Relaxed surfaces of FeNiSb2Zr2 (I-42d)

Miller indices refer to the conventional cell with roughly a = 6.0 Å, c = 12.1 Å. A slab's termination, or an adsorbate's site, needn't be the most stable one. Unless it was free, the lattice is the bulk crystal's, which may come from another functional.

A (110) slab (6 Fe, 6 Ni, 12 Sb and 12 Zr atoms), relaxed in r2SCAN+rVV10:
36
Lattice="7.4325 0 0 -2.47 7.01 0 0 0 25.7785" pbc="T T F"
Sb 3.663 2.675 7.364
Sb -1.285 6.162 7.372
Zr 6.173 0.988 7.592
Zr 1.218 4.341 7.631
Ni 3.709 0.022 7.669
Fe 6.208 3.438 7.69
Zr 2.53 0.875 9.635
Zr 4.989 4.312 9.599
Ni 7.425 0.007 9.658
Sb 0.053 2.61 9.715
Fe 2.443 3.532 9.651
Sb 2.517 6.101 9.693
Zr 6.188 0.853 11.846
Sb 3.713 2.611 11.784
Ni -1.226 3.498 11.829
Zr 1.256 4.408 11.808
Sb -1.217 6.147 11.81
Fe 1.257 7.006 11.82
Zr 2.471 0.853 13.933
Ni 2.49 3.498 13.949
Sb -0.003 2.611 13.995
Zr 4.973 4.408 13.971
Sb 2.499 6.147 13.969
Fe -2.459 7.006 13.958
Ni 3.709 0.007 16.121
Zr 6.246 0.875 16.143
Sb 3.769 2.61 16.063
Fe 6.16 3.532 16.128
Sb -1.2 6.101 16.086
Zr 1.272 4.312 16.179
Ni -0.008 0.022 18.109
Fe 2.492 3.438 18.088
Zr 4.934 4.341 18.147
Zr 2.457 0.988 18.187
Sb -0.054 2.675 18.415
Sb 2.432 6.162 18.406

A (102) slab (10 Fe, 10 Ni, 20 Sb and 20 Zr atoms), relaxed in r2SCAN+rVV10:
60
Lattice="6.0732 0 0 0 17.1678 0 0 0 23.6264" pbc="T T F"
Sb 1.461 4.31 7.346
Sb 1.541 0.009 7.398
Sb 1.463 8.568 7.377
Sb 1.532 12.869 7.423
Zr 4.649 0.026 7.603
Ni 3.047 2.186 7.646
Zr 4.502 4.393 7.58
Zr 4.485 8.567 7.602
Zr 4.607 12.804 7.608
Fe 3.044 6.432 7.698
Fe 3.023 10.691 7.711
Ni 3.057 15.027 7.659
Fe 5.997 0.012 9.605
Zr 1.533 2.146 9.63
Zr 1.605 6.445 9.64
Zr 1.579 10.723 9.611
Fe 6.016 12.876 9.646
Zr 1.507 15.008 9.613
Sb 4.575 2.16 9.682
Ni 6.045 4.308 9.652
Sb 4.571 6.455 9.731
Ni 6.057 8.573 9.695
Sb 4.601 10.721 9.699
Sb 4.609 15.006 9.658
Sb 1.501 0.023 11.767
Zr 4.527 0.013 11.755
Fe 3.042 2.147 11.777
Sb 1.53 4.289 11.813
Zr 4.517 4.289 11.813
Fe 3.042 6.432 11.85
Ni 3.032 10.723 11.845
Sb 1.477 12.873 11.813
Zr 4.546 12.873 11.813
Ni 3.032 15.024 11.781
Sb 1.501 8.556 11.859
Zr 4.527 8.566 11.871
Ni 6.057 0.006 13.931
Sb 4.571 2.124 13.896
Sb 4.575 6.419 13.944
Sb 4.601 15.026 13.928
Zr 1.605 2.134 13.986
Ni 6.045 4.271 13.974
Zr 1.533 6.433 13.996
Fe 5.997 8.567 14.021
Zr 1.507 10.738 14.014
Sb 4.609 10.741 13.968
Fe 6.016 12.871 13.981
Zr 1.579 15.023 14.016
Fe 3.044 2.147 15.929
Fe 3.023 15.056 15.915
Zr 4.485 0.012 16.025
Zr 4.502 4.186 16.046
Ni 3.047 6.393 15.98
Zr 4.649 8.553 16.023
Ni 3.057 10.72 15.968
Zr 4.607 12.943 16.018
Sb 1.463 0.011 16.25
Sb 1.541 8.57 16.228
Sb 1.532 12.878 16.204
Sb 1.461 4.269 16.28

A (112) slab (6 Fe, 6 Ni, 12 Sb and 12 Zr atoms), relaxed in r2SCAN+rVV10 with the first 12 atoms held:
36
Lattice="7.4325 0 0 0 8.5888 0 0 0 23.7927" pbc="T T F"
Sb 4.936 0.021 11.04
Sb 1.22 2.126 11.04
Sb 4.961 4.273 11.005
Sb 1.244 6.463 11.005
Fe 2.47 0 11.899
Fe 6.186 2.147 11.899
Ni 2.47 4.294 11.899
Ni 6.186 6.442 11.899
Zr 0.001 0.016 12.762
Zr 3.717 2.131 12.762
Zr 7.415 4.279 12.788
Zr 3.699 6.457 12.788
Sb 3.719 2.171 7.603
Sb 7.414 4.323 7.623
Sb 3.697 6.413 7.623
Sb 0.002 8.565 7.603
Ni 1.237 2.152 8.399
Fe 4.941 4.301 8.364
Fe 1.225 6.435 8.364
Ni 4.953 8.584 8.399
Zr 6.192 2.156 9.26
Zr 2.466 4.299 9.254
Zr 6.182 6.436 9.254
Zr 2.475 8.58 9.26
Sb 6.171 2.156 14.532
Sb 2.455 8.58 14.532
Sb 2.479 4.305 14.565
Sb 6.196 6.431 14.565
Ni 7.409 0.011 15.432
Ni 3.693 2.136 15.432
Fe 0.003 4.275 15.373
Fe 3.719 6.461 15.373
Zr 1.189 2.197 16.234
Zr 4.981 4.336 16.242
Zr 1.265 6.4 16.242
Zr 4.906 8.539 16.234

A (103) slab (8 Fe, 8 Ni, 16 Sb and 16 Zr atoms), relaxed in r2SCAN+rVV10 with the first 18 atoms held:
48
Lattice="6.0732 0 0 -3.0366 10.9447 0 0 0 28.0315" pbc="T T F"
Zr 1.541 1.258 11.695
Sb 4.525 1.258 11.695
Ni 0 3.362 12.116
Sb -1.518 5.492 12.52
Zr 1.518 5.485 12.525
Fe 0 7.571 12.958
Sb -1.488 9.675 13.378
Zr 1.496 9.675 13.378
Fe 3.037 0.835 13.799
Sb 1.518 2.914 14.237
Zr 4.555 2.921 14.232
Ni 3.037 5.043 14.641
Zr -1.496 7.148 15.061
Sb 1.488 7.148 15.061
Ni 3.037 9.252 15.482
Zr 1.518 0.43 15.891
Sb 4.555 0.437 15.886
Fe 0 2.516 16.324
Sb 4.514 2.165 7.409
Zr 1.543 2.029 7.688
Ni 0.058 4.184 8.072
Sb -1.46 6.349 8.216
Zr 1.652 6.315 8.405
Ni 0.088 8.4 8.867
Sb -1.464 10.446 9.108
Zr 1.575 10.625 9.113
Fe 2.999 1.676 9.6
Zr 4.553 3.815 9.993
Sb 1.578 3.794 10.05
Fe 2.986 5.898 10.42
Zr -1.491 7.959 10.848
Sb 1.552 8 10.88
Ni 3.032 10.112 11.251
Sb 4.614 4.595 16.753
Zr 1.51 4.654 16.761
Fe -0.059 6.708 17.17
Sb -1.48 8.816 17.572
Zr 1.572 8.805 17.647
Ni -0.013 10.944 17.988
Zr 4.658 2.032 18.444
Sb 1.579 2.173 18.428
Ni 3.071 4.239 18.734
Zr -1.483 6.355 19.199
Sb 1.509 6.26 19.374
Fe 2.976 8.451 19.514
Zr -1.685 10.576 19.986
Sb 1.407 10.447 20.257
Fe 0.025 1.496 20.352

A (111) slab (12 Fe, 12 Ni, 24 Sb and 24 Zr atoms), relaxed in r2SCAN+rVV10 with the first 28 atoms held:
72
Lattice="8.5888 0 0 -4.2944 12.8701 0 0 0 27.1797" pbc="T T F"
Sb 4.316 2.153 11.548
Sb -0.021 2.139 11.588
Zr -2.131 8.586 11.554
Zr 2.131 8.576 11.583
Ni 2.147 3.576 12.074
Fe 6.442 3.576 12.074
Zr -0.016 5.011 12.566
Zr 4.31 5 12.595
Sb -2.168 11.448 12.56
Sb 2.168 11.433 12.6
Fe 0 0 13.086
Ni 4.294 0 13.086
Zr 2.131 1.424 13.607
Zr 6.457 1.435 13.578
Sb 0.021 7.872 13.572
Sb 4.273 7.858 13.613
Ni -2.147 9.294 14.098
Fe 2.147 9.294 14.098
Sb 2.168 4.282 14.625
Sb 6.42 4.296 14.584
Zr 0.016 10.719 14.619
Zr 4.279 10.729 14.59
Ni 0 5.719 15.111
Fe 4.294 5.719 15.111
Sb 0.021 0.72 15.597
Sb 4.273 0.706 15.637
Zr -2.163 7.143 15.631
Zr 2.163 7.154 15.602
Sb -0.001 3.73 7.627
Sb 4.296 3.658 7.615
Fe 2.177 4.966 8.174
Ni 6.425 5.024 8.19
Sb 2.173 0.038 8.64
Sb 6.426 0.044 8.629
Zr 4.244 6.46 8.593
Zr 0.038 6.54 8.656
Fe 4.316 1.424 9.003
Ni 0.001 1.461 9.043
Sb 4.304 9.301 9.447
Zr 2.162 2.893 9.534
Sb -0.005 9.326 9.5
Zr 6.43 2.879 9.55
Fe -2.142 10.74 10.023
Ni 2.149 10.736 10.057
Zr -0.008 12.126 10.536
Zr 4.308 12.13 10.534
Sb 2.132 5.737 10.587
Sb 6.456 5.733 10.607
Fe -0.008 7.112 11.045
Ni 4.296 7.128 11.062
Fe 2.144 2.102 16.124
Ni 6.449 2.114 16.131
Zr 4.273 3.586 16.646
Sb 2.143 10.023 16.631
Zr 0.039 3.593 16.685
Sb -2.138 10.049 16.652
Fe 0.025 11.424 17.104
Ni 4.28 11.442 17.152
Sb -0.004 6.54 17.603
Sb 4.294 6.482 17.61
Zr 2.175 0.031 17.668
Zr 2.111 12.86 17.677
Fe -2.168 7.881 18.097
Ni 2.157 7.894 18.155
Zr 4.342 9.291 18.62
Zr -0.037 9.384 18.615
Sb 2.148 2.792 18.763
Sb 6.451 2.828 18.777
Ni 4.29 4.369 19.005
Fe 0.042 4.457 19.013
Zr 2.058 5.672 19.53
Zr 6.5 5.823 19.523

A (101) slab (4 Fe, 4 Ni, 8 Sb and 8 Zr atoms), relaxed in r2SCAN+rVV10 with the first 9 atoms held:
24
Lattice="6.0732 0 0 -3.0366 6.7838 0 0 0 25.1628" pbc="T T F"
Sb 1.548 2.03 10.894
Zr 4.533 2.03 10.894
Fe 0 6.778 11.573
Sb -1.518 4.755 12.225
Zr 1.518 4.752 12.232
Ni 0 2.706 12.931
Zr 1.541 0.67 13.61
Sb 4.525 0.67 13.61
Ni 3.037 5.418 14.288
Ni -0.007 5.26 7.718
Sb 4.506 3.295 8.044
Zr 1.602 3.451 8.313
Ni 0.02 1.423 8.981
Sb 1.559 6.179 9.499
Zr -1.487 6.064 9.567
Fe 2.98 4.067 10.216
Zr -1.46 3.359 15.025
Sb 1.565 3.408 14.964
Fe 2.991 1.326 15.621
Sb -1.51 6.049 16.386
Zr 1.515 6.186 16.359
Fe -0.016 3.967 16.861
Zr 1.399 1.957 17.485
Sb 4.398 2.074 17.774

A (100) slab (8 Fe, 8 Ni, 16 Sb and 16 Zr atoms), relaxed in r2SCAN+rVV10:
48
Lattice="6.0732 0 0 0 12.1325 0 0 0 27.1464" pbc="T T F"
Fe 5.982 0.088 7.831
Ni 0.03 6.043 7.812
Sb 1.621 1.573 8.937
Sb 4.543 4.492 8.919
Sb 1.546 7.65 8.927
Zr 4.655 1.426 9.041
Sb 4.452 10.543 8.951
Zr 1.61 4.595 9.094
Zr 4.534 7.585 9.09
Zr 1.381 10.631 9.076
Fe 3.028 6.058 10.548
Ni 0.034 3.045 10.556
Fe 6.06 9.104 10.562
Ni 3.028 12.123 10.566
Zr 4.545 4.55 12.022
Zr 1.505 7.58 11.993
Zr 4.577 10.625 12.029
Zr 1.521 1.517 12.059
Sb 4.559 1.521 12.099
Sb 1.558 4.55 12.085
Sb 4.545 7.586 12.053
Sb 1.49 10.614 12.08
Fe 0.005 0.002 13.586
Fe 3.041 3.031 13.56
Ni 6.069 6.068 13.575
Ni 3.032 9.098 13.571
Sb 1.522 1.512 15.048
Zr 4.558 1.516 15.087
Zr 1.541 4.541 15.118
Sb 4.527 4.551 15.066
Sb 1.508 7.58 15.093
Zr 1.508 10.616 15.124
Sb 4.594 10.616 15.061
Zr 4.542 7.586 15.154
Ni 6.065 3.043 16.58
Fe 3.023 6.062 16.584
Fe 6.065 9.107 16.598
Ni 3.071 12.121 16.591
Zr 1.618 1.607 18.106
Zr 4.418 4.534 18.071
Zr 1.498 7.581 18.056
Zr 4.647 10.571 18.053
Sb 4.657 1.46 18.21
Sb 1.416 4.622 18.195
Sb 4.583 7.516 18.219
Sb 1.506 10.673 18.227
Fe 2.946 2.945 19.315
Ni 3.066 9.122 19.334

A (001) slab (4 Fe, 4 Ni, 8 Sb and 8 Zr atoms), relaxed in r2SCAN+rVV10 with the first 10 atoms held:
24
Lattice="6.0732 0 0 0 6.0732 0 0 0 27.1325" pbc="T T F"
Zr 1.518 1.541 12.05
Sb 4.555 1.548 12.05
Sb 1.518 4.525 12.05
Zr 4.555 4.533 12.05
Ni 0 0 13.566
Fe 3.037 3.037 13.566
Sb 1.548 1.518 15.083
Zr 4.533 1.518 15.083
Zr 1.541 4.555 15.083
Sb 4.525 4.555 15.083
Fe 0 0 7.811
Sb 1.602 1.6 8.956
Sb 4.471 4.473 8.956
Zr 4.684 1.456 9.052
Zr 1.389 4.618 9.052
Ni 3.037 0 10.555
Fe 0 3.037 10.565
Fe 3.037 0 16.587
Ni 0 3.037 16.584
Zr 1.512 1.414 18.053
Zr 4.561 4.659 18.053
Sb 4.588 1.509 18.196
Sb 1.485 4.564 18.196
Ni 3.037 3.037 19.286

A (213) slab (10 Fe, 10 Ni, 20 Sb and 20 Zr atoms), relaxed in r2SCAN+rVV10 with the first 22 atoms held:
60
Lattice="7.4325 0 0 2.4812 13.3514 0 0 0 26.2348" pbc="T T F"
Fe 3.716 10.359 11.142
Sb 3.726 1.407 11.412
Zr 4.963 8.076 11.415
Ni 7.432 12.431 11.705
Sb 7.417 3.47 12.009
Zr 8.679 10.118 11.971
Ni 1.235 1.152 12.269
Sb 3.701 5.5 12.562
Zr 4.945 12.183 12.559
Fe 4.951 3.224 12.833
Zr 6.18 0.934 13.131
Sb 7.442 7.581 13.092
Fe 1.235 5.296 13.396
Zr 2.482 3.012 13.67
Sb 3.726 9.694 13.667
Ni 4.951 7.367 13.96
Zr 6.198 5.054 14.225
Sb 7.417 11.757 14.264
Ni 8.667 9.439 14.524
Sb 1.22 0.437 14.817
Zr 2.464 7.119 14.814
Fe 4.951 11.511 15.087
Sb 2.486 0.143 7.558
Ni 6.144 11.25 7.98
Sb 6.167 2.217 8.114
Zr 7.432 8.924 8.286
Fe 0.07 0.052 8.428
Sb 2.494 4.295 8.69
Zr 3.635 11.053 8.688
Fe 3.734 2.056 8.872
Sb 6.176 6.439 9.083
Zr 7.44 13.103 9.159
Ni 7.448 4.115 9.441
Zr 1.229 1.791 9.714
Sb 2.517 8.492 9.706
Ni 3.714 6.199 10.02
Zr 4.976 3.918 10.281
Sb 6.152 10.565 10.374
Fe 7.437 8.345 10.524
Zr 1.227 5.997 10.838
Sb 2.477 12.639 10.875
Sb 4.94 2.518 15.365
Zr 6.172 9.194 15.399
Fe 6.178 0.283 15.641
Sb 1.223 4.583 15.92
Zr 2.492 11.287 15.938
Ni 2.456 2.316 16.231
Sb 4.946 6.595 16.451
Zr 6.196 13.349 16.542
Ni 6.169 4.334 16.788
Zr 7.38 1.99 17.082
Sb 8.624 8.727 17.185
Fe 2.486 6.416 17.292
Zr 3.666 4.153 17.595
Sb 5.019 10.761 17.677
Fe 6.092 8.394 17.766
Zr 7.445 6.177 18.116
Sb 8.693 12.858 18.187
Ni 2.538 10.582 18.274
Zr 3.801 8.079 18.621

A (105) slab (20 Fe, 20 Ni, 40 Sb and 40 Zr atoms), relaxed in r2SCAN+rVV10:
120
Lattice="6.0732 0 0 0 32.6999 0 0 0 26.2665" pbc="T T F"
Sb 1.464 5.426 7.51
Zr 4.568 5.333 7.724
Fe 0.08 0.73 7.959
Sb 4.52 12.146 8.029
Fe 3.097 16.989 7.971
Sb 1.424 28.616 7.958
Zr 4.541 28.45 8.193
Zr 1.567 11.984 8.269
Ni 3.088 7.289 8.542
Sb 1.446 18.928 8.455
Ni 0.035 23.865 8.501
Sb 4.498 2.543 8.587
Zr 1.423 2.57 8.655
Zr 4.428 18.753 8.687
Ni 0.077 13.972 9.034
Sb 4.48 25.673 9.05
Ni 3.085 30.406 9.004
Zr 1.465 25.844 9.142
Sb 1.545 9.234 9.189
Zr 4.591 9.389 9.213
Fe 5.964 4.533 9.541
Fe 3.02 20.745 9.563
Sb 4.648 15.95 9.721
Zr 1.652 16.08 9.73
Sb 1.594 32.39 9.712
Zr 4.679 32.45 9.725
Fe 6.006 27.641 10.024
Fe 2.997 11.234 10.097
Sb 1.55 22.786 10.159
Zr 4.585 22.782 10.291
Zr 1.495 6.454 10.387
Sb 4.542 6.493 10.447
Ni 3.023 1.692 10.616
Ni 0.016 17.994 10.581
Zr 4.558 13.208 10.906
Sb 1.59 13.254 10.94
Zr 1.482 29.611 10.86
Sb 4.581 29.636 10.904
Ni 3.001 24.821 11.081
Ni 6.044 8.457 11.227
Zr 1.599 20.004 11.341
Sb 4.626 20.014 11.404
Sb 1.498 3.683 11.471
Zr 4.523 3.671 11.464
Fe 3.065 15.2 11.73
Fe 6.065 31.574 11.719
Sb 1.465 26.784 11.978
Zr 4.54 26.772 11.953
Zr 1.529 10.405 12.061
Sb 4.526 10.415 12.08
Fe 6.061 22.007 12.218
Fe 3.008 5.622 12.358
Zr 4.574 17.154 12.538
Zr 1.502 0.81 12.561
Sb 4.539 0.805 12.579
Sb 1.54 17.153 12.562
Ni 3.017 28.746 12.828
Ni 0.027 12.392 12.879
Zr 1.483 23.935 13.018
Sb 4.565 23.956 13.065
Sb 1.529 7.593 13.202
Zr 4.52 7.614 13.248
Ni 6.054 2.803 13.438
Ni 3.064 19.157 13.388
Zr 1.538 14.395 13.729
Sb 4.577 14.396 13.704
Sb 1.503 30.744 13.688
Zr 4.538 30.739 13.706
Fe 6.044 25.926 13.909
Fe 3.024 9.542 14.049
Sb 1.489 21.134 14.186
Zr 4.565 21.144 14.205
Zr 1.503 4.776 14.314
Sb 4.502 4.765 14.288
Fe 0.028 16.349 14.536
Fe 3.028 32.675 14.547
Zr 1.486 27.878 14.803
Sb 4.535 27.866 14.795
Sb 1.59 11.535 14.863
Zr 4.636 11.545 14.925
Ni 3.008 23.092 15.04
Ni 6.038 6.728 15.186
Sb 4.626 18.294 15.326
Sb 1.545 1.913 15.363
Zr 4.519 1.938 15.406
Zr 1.522 18.341 15.36
Ni 3.053 13.554 15.686
Ni 6.06 29.857 15.651
Sb 1.506 25.056 15.819
Zr 4.531 25.095 15.88
Zr 1.548 8.766 15.976
Sb 4.587 8.763 16.107
Fe 2.97 3.908 16.243
Fe 6.034 20.315 16.169
Zr 4.689 15.468 16.537
Sb 1.612 15.599 16.546
Zr 1.642 31.799 16.541
Sb 4.631 31.859 16.554
Fe 6.056 10.804 16.704
Fe 2.927 27.016 16.725
Zr 4.501 5.705 17.125
Zr 1.555 22.16 17.053
Sb 4.582 22.315 17.077
Sb 1.443 5.876 17.217
Ni 3.113 17.577 17.233
Ni 0.048 1.143 17.262
Zr 1.392 12.796 17.58
Zr 4.46 28.979 17.612
Ni 0.051 24.26 17.724
Sb 1.461 29.006 17.68
Ni 3.072 7.683 17.765
Sb 4.482 12.621 17.811
Zr 4.604 19.564 17.998
Zr 1.504 3.099 18.073
Sb 1.483 19.403 18.238
Sb 4.461 2.933 18.309
Fe 0.06 14.56 18.296
Fe 3.117 30.818 18.307
Zr 1.531 26.215 18.542
Sb 4.5 26.122 18.756

A (103) slab (16 Fe, 16 Ni, 32 Sb and 32 Zr atoms), relaxed in r2SCAN+rVV10:
96
Lattice="6.0732 0 0 0 21.8895 0 0 0 28.4646" pbc="T T F"
Sb 4.335 9.738 7.396
Zr 1.268 9.647 7.7
Fe 3.041 0.983 8.098
Fe 0.037 11.663 8.114
Sb 1.469 3.024 8.247
Sb 4.558 13.891 8.241
Zr 1.572 13.8 8.434
Zr 4.519 2.862 8.454
Ni 3.057 5.041 8.894
Ni 0.032 15.95 8.914
Sb 4.591 18.097 9.052
Sb 1.552 7.107 9.165
Zr 4.654 7.216 9.184
Zr 1.639 18.085 9.252
Ni 3.011 9.242 9.661
Ni 0.058 20.152 9.685
Sb 4.645 0.349 9.98
Zr 1.598 0.506 9.959
Zr 4.615 11.374 9.991
Sb 1.568 11.363 10.1
Fe 6.034 2.539 10.447
Fe 2.991 13.462 10.456
Zr 4.554 15.554 10.825
Zr 1.501 4.611 10.857
Sb 4.604 4.657 10.863
Sb 1.577 15.551 10.879
Fe 6.031 6.752 11.272
Fe 2.976 17.676 11.254
Sb 4.539 8.82 11.744
Zr 4.569 19.722 11.672
Sb 1.544 19.778 11.711
Zr 1.504 8.802 11.75
Ni 3.049 21.878 12.105
Ni 0.003 10.928 12.169
Sb 1.485 2.087 12.538
Zr 4.563 2.098 12.518
Zr 1.53 13.045 12.585
Sb 4.523 13.034 12.556
Ni 3.028 4.202 12.969
Ni 6.066 15.139 12.98
Sb 1.506 6.322 13.383
Zr 4.538 6.327 13.385
Zr 1.5 17.272 13.365
Sb 4.545 17.255 13.355
Fe 3.03 8.403 13.83
Fe 0.001 19.344 13.785
Zr 1.494 21.452 14.208
Sb 4.584 21.451 14.194
Sb 1.547 10.514 14.271
Zr 4.531 10.512 14.257
Fe 6.066 1.673 14.635
Fe 3.038 12.621 14.679
Zr 1.501 3.749 15.079
Sb 4.542 3.753 15.082
Sb 1.508 14.71 15.109
Zr 4.537 14.692 15.1
Ni 6.064 5.874 15.495
Ni 3.029 16.826 15.485
Zr 1.526 7.977 15.947
Sb 4.521 7.989 15.926
Sb 1.486 18.931 15.908
Zr 4.566 18.92 15.88
Ni 3.039 21.037 16.296
Ni 0.013 10.087 16.359
Sb 1.503 1.255 16.72
Zr 4.54 1.273 16.714
Zr 1.532 12.243 16.793
Sb 4.58 12.187 16.753
Fe 2.995 3.323 17.192
Fe 6.012 14.289 17.211
Sb 1.568 5.418 17.602
Zr 4.538 5.464 17.608
Zr 1.518 16.411 17.64
Sb 4.613 16.414 17.586
Fe 2.998 7.537 18.017
Fe 6.027 18.503 18.009
Sb 4.605 20.602 18.365
Zr 4.635 9.569 18.506
Sb 1.608 9.726 18.485
Zr 1.578 20.591 18.474
Ni 6.048 0.834 18.803
Ni 3.095 11.813 18.779
Zr 4.675 13.88 19.212
Zr 1.617 2.86 19.281
Sb 4.588 2.968 19.299
Sb 1.555 13.867 19.413
Ni 0.021 5.035 19.571
Ni 3.068 16.015 19.55
Zr 1.482 7.213 20.01
Zr 4.608 18.165 20.031
Sb 4.505 7.052 20.218
Sb 1.521 18.074 20.224
Fe 0.005 9.092 20.367
Fe 3.074 20.302 20.351
Zr 4.305 0.428 20.764
Sb 1.299 0.338 21.068

A (103) slab (8 Fe, 8 Ni, 16 Sb and 16 Zr atoms), relaxed in r2SCAN+rVV10 with the first 18 atoms held:
48
Lattice="6.0732 0 0 -3.0366 10.9447 0 0 0 28.0438" pbc="T T F"
Sb -1.518 8.804 11.724
Zr 1.518 8.81 11.72
Ni 0 10.933 12.128
Sb 1.488 2.093 12.549
Zr 4.577 2.093 12.549
Ni 3.037 4.197 12.97
Zr -1.518 6.32 13.378
Sb 1.518 6.326 13.374
Fe 3.037 8.406 13.812
Zr -1.541 10.51 14.232
Sb 1.548 10.51 14.232
Fe 0 1.67 14.653
Sb 4.555 3.749 15.09
Zr 1.518 3.755 15.086
Ni 0 5.878 15.495
Sb -1.548 7.983 15.915
Zr 1.541 7.983 15.915
Ni 0 10.087 16.336
Sb -1.722 9.733 7.379
Zr 1.28 9.642 7.685
Fe 3.082 0.723 8.09
Sb 1.546 2.961 8.236
Zr 4.631 2.881 8.413
Ni 3.096 5.02 8.888
Sb 1.579 7.093 9.147
Zr -1.395 7.208 9.169
Ni 3.027 9.241 9.639
Zr 1.589 0.433 9.969
Sb 4.617 0.427 10.066
Fe -0.04 2.53 10.443
Zr 1.521 4.596 10.838
Sb 4.626 4.639 10.858
Fe -0.024 6.743 11.254
Sb 1.537 1.241 16.728
Zr 4.563 1.289 16.765
Fe 2.976 3.335 17.189
Zr 4.549 5.443 17.621
Sb 1.571 5.452 17.584
Fe 3.006 7.549 18.009
Zr -1.442 9.576 18.486
Sb 1.606 9.729 18.457
Ni 0.056 0.865 18.755
Zr 1.627 2.922 19.198
Sb 4.575 2.898 19.402
Ni 0.003 5.047 19.547
Zr 1.474 7.239 19.998
Sb -1.577 7.069 20.218
Fe 0.018 9.1 20.354

A (001) slab (4 Fe, 4 Ni, 8 Sb and 8 Zr atoms), relaxed in r2SCAN+rVV10 with the first 12 atoms held:
24
Lattice="6.0732 0 0 0 6.0732 0 0 0 25.616" pbc="T T F"
Sb 1.488 1.518 10.533
Zr 4.577 1.518 10.533
Zr 1.496 4.555 10.533
Sb 4.585 4.555 10.533
Ni 3.037 0 12.05
Fe 0 3.037 12.05
Zr 1.518 1.541 13.566
Sb 4.555 1.548 13.566
Sb 1.518 4.525 13.566
Zr 4.555 4.533 13.566
Ni 0 0 15.083
Fe 3.037 3.037 15.083
Sb 4.527 1.55 7.414
Sb 1.547 4.524 7.414
Zr 1.437 1.431 7.558
Zr 4.636 4.642 7.558
Fe 0 0 9.009
Ni 3.037 3.037 9.024
Zr 4.462 1.471 16.594
Sb 1.503 1.553 16.65
Sb 4.57 4.521 16.65
Zr 1.611 4.602 16.594
Fe 3.037 0 17.89
Ni 0 3.037 17.925

A (110) slab (10 Fe, 10 Ni, 20 Sb and 20 Zr atoms), relaxed in r2SCAN+rVV10 with the first 24 atoms held:
60
Lattice="7.4325 0 0 -2.47 7.01 0 0 0 34.3673" pbc="T T F"
Zr 2.469 0.863 13.947
Sb 2.496 6.151 13.942
Fe 0 0 13.963
Sb -0.009 2.611 13.984
Ni 2.481 3.505 13.963
Zr 4.969 4.394 13.979
Ni 3.716 0 16.11
Zr 6.204 0.889 16.094
Sb 3.731 2.646 16.131
Fe -1.235 3.505 16.11
Zr 1.234 4.368 16.126
Sb -1.244 6.116 16.089
Sb 0.015 2.646 18.236
Zr 4.951 4.368 18.242
Ni 0 0 18.257
Zr 2.488 0.889 18.273
Fe 2.481 3.505 18.257
Sb 2.472 6.116 18.279
Fe 3.716 0 20.404
Zr 6.186 0.863 20.42
Sb 3.707 2.611 20.383
Ni -1.235 3.505 20.404
Zr 1.253 4.394 20.389
Sb -1.22 6.151 20.426
Sb 3.654 2.68 7.366
Sb -1.292 6.165 7.373
Zr 6.164 0.992 7.591
Zr 1.211 4.346 7.63
Ni 3.7 0.027 7.67
Fe 6.199 3.442 7.689
Zr 2.522 0.878 9.637
Zr 4.98 4.317 9.601
Ni 7.418 0.01 9.657
Sb 0.045 2.615 9.712
Fe 2.435 3.536 9.651
Sb 2.508 6.105 9.691
Fe 3.721 0 11.818
Zr 6.183 0.859 11.838
Sb 3.704 2.614 11.787
Ni -1.234 3.502 11.828
Zr 1.248 4.409 11.806
Sb -1.224 6.152 11.818
Fe 0.004 0 22.549
Zr 2.466 0.859 22.53
Ni 2.482 3.502 22.54
Sb 2.492 6.152 22.55
Sb -0.012 2.614 22.58
Zr 4.964 4.409 22.561
Ni 3.702 0.01 24.71
Zr 6.238 0.878 24.731
Sb 3.761 2.615 24.655
Fe 6.151 3.536 24.716
Sb -1.208 6.105 24.676
Zr 1.264 4.317 24.767
Ni 7.416 0.027 26.698
Fe 2.483 3.442 26.678
Zr 4.927 4.346 26.737
Zr 2.448 0.992 26.777
Sb -0.062 2.68 27.002
Sb 2.424 6.165 26.995
